Relaxed crystal structures

NaCa3TaO6 (R-3c), relaxed in r2SCAN:
{"group": "R-3c", "cell": {"a": 9.385, "c": 11.221}, "sites": [["Na", "6a", 0, 0, 0.25], ["Ca", "18e", 0.3447, 0, 0.25], ["Ta", "6b", 0, 0, 0], ["O", "36f", 0.0344, 0.1898, 0.3996]]}

KBa3TaO6 (R-3c), relaxed in r2SCAN:
{"group": "R-3c", "cell": {"a": 10.204, "c": 12.735}, "sites": [["K", "6a", 0, 0, 0.25], ["Ba", "18e", 0.3535, 0, 0.25], ["Ta", "6b", 0, 0, 0], ["O", "36f", 0.0209, 0.1721, 0.4097]]}

RbBa3TaO6 (R-3c), relaxed in r2SCAN:
{"group": "R-3c", "cell": {"a": 10.157, "c": 13.216}, "sites": [["Rb", "6a", 0, 0, 0.25], ["Ba", "18e", 0.3576, 0, 0.25], ["Ta", "6b", 0, 0, 0], ["O", "36f", 0.0218, 0.174, 0.4137]]}

RbBa3TaO6 (R-3c), relaxed in r2SCAN0:
{"group": "R-3c", "cell": {"a": 10.117, "c": 13.164}, "sites": [["Rb", "6a", 0, 0, 0.25], ["Ba", "18e", 0.3578, 0, 0.25], ["Ta", "6b", 0, 0, 0], ["O", "36f", 0.0216, 0.1735, 0.4139]]}

KSr3SbO6 (R-3c), relaxed in r2SCAN:
{"group": "R-3c", "cell": {"a": 9.728, "c": 12.353}, "sites": [["K", "6a", 0, 0, 0.25], ["Sr", "18e", 0.3543, 0, 0.25], ["Sb", "6b", 0, 0, 0], ["O", "36f", 0.0277, 0.1847, 0.4085]]}

RbBa3NbO6 (R-3c), relaxed in r2SCAN:
{"group": "R-3c", "cell": {"a": 10.153, "c": 13.212}, "sites": [["Rb", "6a", 0, 0, 0.25], ["Ba", "18e", 0.3584, 0, 0.25], ["Nb", "6b", 0, 0, 0], ["O", "36f", 0.022, 0.1744, 0.4135]]}

LiLa3MgO6 (R-3c), relaxed in r2SCAN:
{"group": "R-3c", "cell": {"a": 9.568, "c": 11.227}, "sites": [["Li", "6a", 0, 0, 0.25], ["La", "18e", 0.3575, 0, 0.25], ["Mg", "6b", 0, 0, 0], ["O", "36f", 0.0291, 0.1903, 0.3919]]}

NaCaLa3O6 (R-3c), relaxed in r2SCAN:
{"group": "R-3c", "cell": {"a": 10.042, "c": 11.522}, "sites": [["Na", "6a", 0, 0, 0.25], ["La", "18e", 0.3466, 0, 0.25], ["Ca", "6b", 0, 0, 0], ["O", "36f", 0.0396, 0.2071, 0.3926]]}

NaLa3CdO6 (R-3c), relaxed in r2SCAN:
{"group": "R-3c", "cell": {"a": 9.926, "c": 11.55}, "sites": [["Na", "6a", 0, 0, 0.25], ["La", "18e", 0.3527, 0, 0.25], ["Cd", "6b", 0, 0, 0], ["O", "36f", 0.0376, 0.2068, 0.3914]]}

LiLa3CdO6 (R-3c), relaxed in r2SCAN:
{"group": "R-3c", "cell": {"a": 9.531, "c": 11.393}, "sites": [["Cd", "6a", 0, 0, 0.25], ["La", "18e", 0.3693, 0, 0.25], ["Li", "6b", 0, 0, 0], ["O", "36f", 0.0278, 0.1942, 0.3896]]}

LiLa3CdO6 (R-3c), relaxed in r2SCAN0:
{"group": "R-3c", "cell": {"a": 9.49, "c": 11.332}, "sites": [["Cd", "6a", 0, 0, 0.25], ["La", "18e", 0.3702, 0, 0.25], ["Li", "6b", 0, 0, 0], ["O", "36f", 0.0276, 0.1939, 0.3892]]}

LiLa3MgO6 (R-3c), relaxed in r2SCAN:
{"group": "R-3c", "cell": {"a": 9.462, "c": 11.067}, "sites": [["Mg", "6a", 0, 0, 0.25], ["La", "18e", 0.3696, 0, 0.25], ["Li", "6b", 0, 0, 0], ["O", "36f", 0.0251, 0.1858, 0.3822]]}

NaAc3CdO6 (R-3c), relaxed in r2SCAN:
{"group": "R-3c", "cell": {"a": 10.135, "c": 11.923}, "sites": [["Na", "6a", 0, 0, 0.25], ["Ac", "18e", 0.3572, 0, 0.25], ["Cd", "6b", 0, 0, 0], ["O", "36f", 0.0354, 0.2029, 0.3915]]}

LiAc3MnO6 (R-3c), relaxed in r2SCAN0:
{"group": "R-3c", "cell": {"a": 9.736, "c": 11.427}, "sites": [["Mn", "6a", 0, 0, 0.25], ["Ac", "18e", 0.3716, 0, 0.25], ["Li", "6b", 0, 0, 0], ["O", "36f", 0.0253, 0.1857, 0.3838]]}

CsRa3TaO6 (R-3c), relaxed in r2SCAN:
{"group": "R-3c", "cell": {"a": 10.386, "c": 14.012}, "sites": [["Cs", "6a", 0, 0, 0.25], ["Ra", "18e", 0.3641, 0, 0.25], ["Ta", "6b", 0, 0, 0], ["O", "36f", 0.0191, 0.1696, 0.4185]]}

NaAc3CdO6 (R-3c), relaxed in r2SCAN:
{"group": "R-3c", "cell": {"a": 9.963, "c": 11.829}, "sites": [["Cd", "6a", 0, 0, 0.25], ["Ac", "18e", 0.3675, 0, 0.25], ["Na", "6b", 0, 0, 0], ["O", "36f", 0.0282, 0.1958, 0.3849]]}

NaAc3CdO6 (R3m), relaxed in r2SCAN:
{"group": "R3m", "cell": {"a": 4.156, "c": 38.783}, "sites": [["Ac", "3a", 0, 0, 0], ["Ac", "3a", 0, 0, 0.4213], ["Ac", "3a", 0, 0, 0.5836], ["Cd", "3a", 0, 0, 0.1486], ["Na", "3a", 0, 0, 0.8613], ["O", "3a", 0, 0, 0.3615], ["O", "3a", 0, 0, 0.6438], ["O", "3a", 0, 0, 0.0856], ["O", "3a", 0, 0, 0.9285], ["O", "3a", 0, 0, 0.2046], ["O", "3a", 0, 0, 0.8028]]}
